Relaxed structures: Im-3m Na(110) on P-6m2 MoP(10-10)

10 cells of Na(110) on 12 of MoP(10-10), with [1-1-1] along [2-423]; the film is strained by +0.2% and −0.7% in the plane and +0.3% along its normal. The learned potential PET-MAD placed the film on the substrate, for up to three pairs of terminations. DFT then relaxed up to 6 Å on each side of the interface, with the rest of the substrate held and the rest of the film rigid, and the same atoms of each slab alone.

The interface (Mo60Na40P60), relaxed in r2SCAN+rVV10:
160
Lattice="3.18 6.4584 0 -15.8998 6.4584 0 0 0 38.4" pbc="T T F"
Mo -6.361 3.227 7.649
Mo -3.181 3.227 7.649
Mo -0.001 3.227 7.649
Mo -12.721 6.456 7.649
Mo -9.541 6.456 7.649
Mo -6.361 6.456 7.649
Mo -3.181 6.456 7.649
Mo -0.001 6.456 7.649
Mo 3.179 6.456 7.649
Mo -12.721 9.686 7.649
Mo -9.541 9.686 7.649
Mo -6.361 9.686 7.649
P -1.591 1.611 8.352
P -11.131 4.84 8.352
P -7.951 4.84 8.352
P -4.771 4.84 8.352
P -1.591 4.84 8.352
P 1.589 4.84 8.352
P -14.311 8.069 8.352
P -11.131 8.069 8.352
P -7.951 8.069 8.352
P -4.771 8.069 8.352
P -1.591 8.069 8.352
P -11.131 11.299 8.352
Mo -3.181 1.614 10.256
Mo -0.001 1.614 10.256
Mo -9.541 4.843 10.256
Mo -6.361 4.843 10.256
Mo -3.181 4.843 10.256
Mo -0.001 4.843 10.256
Mo -12.721 8.072 10.256
Mo -9.541 8.072 10.256
Mo -6.361 8.072 10.256
Mo -3.181 8.072 10.256
Mo -12.721 11.301 10.256
Mo -9.541 11.301 10.256
P -7.953 3.23 11.181
P -4.773 3.23 11.181
P -1.593 3.23 11.181
P 1.587 3.23 11.181
P -14.312 6.459 11.181
P -11.133 6.459 11.181
P -7.953 6.459 11.181
P -4.773 6.459 11.181
P -1.593 6.459 11.181
P 1.587 6.459 11.181
P -11.133 9.688 11.181
P -7.953 9.688 11.181
Mo 0 0 13.048
Mo -6.36 3.229 13.048
Mo -3.18 3.229 13.048
Mo 0 3.229 13.048
Mo -12.72 6.458 13.048
Mo -9.54 6.458 13.048
Mo -6.36 6.458 13.048
Mo -3.18 6.458 13.048
Mo 0 6.458 13.048
Mo -12.72 9.688 13.048
Mo -9.54 9.688 13.048
Mo -6.36 9.688 13.048
P -1.59 1.615 13.98
P -11.13 4.844 13.98
P -7.95 4.844 13.98
P -4.77 4.844 13.98
P -1.59 4.844 13.98
P 1.59 4.844 13.98
P -14.31 8.073 13.98
P -11.13 8.073 13.98
P -7.95 8.073 13.98
P -4.77 8.073 13.98
P -1.59 8.073 13.98
P -11.13 11.302 13.98
Mo -3.182 1.612 15.84
Mo -0.003 1.61 15.842
Mo -9.54 4.841 15.841
Mo -6.361 4.841 15.839
Mo -3.181 4.844 15.834
Mo -0.001 4.846 15.839
Mo -12.722 8.071 15.835
Mo -9.538 8.075 15.835
Mo -6.359 8.078 15.842
Mo -3.18 8.076 15.84
Mo -12.721 11.305 15.841
Mo -9.54 11.302 15.84
P -7.951 3.231 16.782
P -4.77 3.229 16.769
P -1.599 3.23 16.759
P 1.588 3.229 16.754
P -14.317 6.457 16.776
P -11.131 6.462 16.756
P -7.95 6.459 16.756
P -4.763 6.458 16.759
P -1.593 6.458 16.768
P 1.589 6.457 16.78
P -11.129 9.685 16.755
P -7.944 9.689 16.777
Mo -6.359 3.243 18.591
Mo -3.183 3.239 18.585
Mo -0.007 3.227 18.569
Mo -3.181 6.448 18.584
Mo -0.004 6.444 18.589
Mo -12.717 6.47 18.578
Mo -9.547 6.468 18.569
Mo -6.357 6.461 18.57
Mo 3.176 6.457 18.6
Mo -12.715 9.679 18.566
Mo -9.545 9.677 18.578
Mo -6.358 9.689 18.602
P -1.62 1.628 19.666
P -1.575 4.832 19.706
P 1.583 4.8 19.663
P -11.153 4.861 19.652
P -7.946 4.889 19.667
P -4.788 4.855 19.706
P -7.96 8.047 19.662
P -14.302 8.102 19.657
P -11.132 8.074 19.708
P -4.746 8.058 19.667
P -1.591 8.072 19.677
P -11.111 11.285 19.652
Na -0.076 2.876 21.741
Na -3.453 3.211 21.731
Na -9.732 6.242 21.74
Na -2.918 6.475 21.727
Na -6.295 6.792 21.744
Na -12.558 9.898 21.726
Na -6.979 3.333 21.799
Na 0.582 6.341 21.788
Na -13.369 6.483 21.793
Na -8.924 9.669 21.79
Na -6.282 10.08 24.703
Na -12.915 12.192 24.725
Na -5.219 4.537 24.822
Na -1.187 4.961 24.816
Na -2.796 1.774 24.946
Na -11.944 6.177 24.948
Na -7.931 6.907 24.943
Na -14.434 8.896 24.946
Na -10.505 9.456 24.91
Na -3.629 7.725 24.95
Na -0.687 2.093 27.788
Na -7.365 4.031 27.788
Na -3.231 4.676 27.788
Na 0.903 5.322 27.788
Na -14.043 5.968 27.788
Na -9.909 6.614 27.788
Na -5.775 7.26 27.788
Na -1.641 7.906 27.788
Na -12.453 9.197 27.788
Na -8.319 9.843 27.788
Na -2.753 1.774 30.753
Na -5.297 4.357 30.753
Na -1.164 5.003 30.753
Na -11.975 6.295 30.753
Na -7.841 6.941 30.753
Na -3.707 7.587 30.753
Na -14.519 8.878 30.753
Na -10.385 9.524 30.753
Na -6.251 10.17 30.753
Na -12.929 12.108 30.753

The strained slab of Im-3m Na(110) alone (Na40), relaxed in r2SCAN+rVV10:
40
Lattice="3.18 6.4584 0 -15.8998 6.4584 0 0 0 22.4" pbc="T T F"
Na -0.716 2.08 6.782
Na -7.365 4.029 6.841
Na 0.887 5.293 6.794
Na -9.895 6.592 6.799
Na -5.794 7.285 6.83
Na -1.653 7.888 6.817
Na -12.438 9.158 6.806
Na -3.249 4.683 6.866
Na -14.07 5.968 6.854
Na -8.329 9.835 6.86
Na -2.763 1.77 9.72
Na -1.159 5.005 9.75
Na -11.962 6.294 9.712
Na -7.869 6.953 9.731
Na -3.719 7.586 9.723
Na -14.541 8.87 9.713
Na -10.428 9.553 9.746
Na -6.249 10.178 9.746
Na -12.959 12.092 9.742
Na -5.312 4.353 9.756
Na -0.696 2.079 12.715
Na -7.373 4.017 12.715
Na -3.24 4.663 12.715
Na 0.894 5.309 12.715
Na -14.051 5.955 12.715
Na -9.918 6.6 12.715
Na -5.784 7.246 12.715
Na -1.65 7.892 12.715
Na -12.461 9.184 12.715
Na -8.328 9.83 12.715
Na -2.762 1.761 15.68
Na -5.306 4.344 15.68
Na -1.172 4.99 15.68
Na -11.984 6.282 15.68
Na -7.85 6.927 15.68
Na -3.716 7.573 15.68
Na -14.528 8.865 15.68
Na -10.394 9.511 15.68
Na -6.26 10.157 15.68
Na -12.938 12.094 15.68
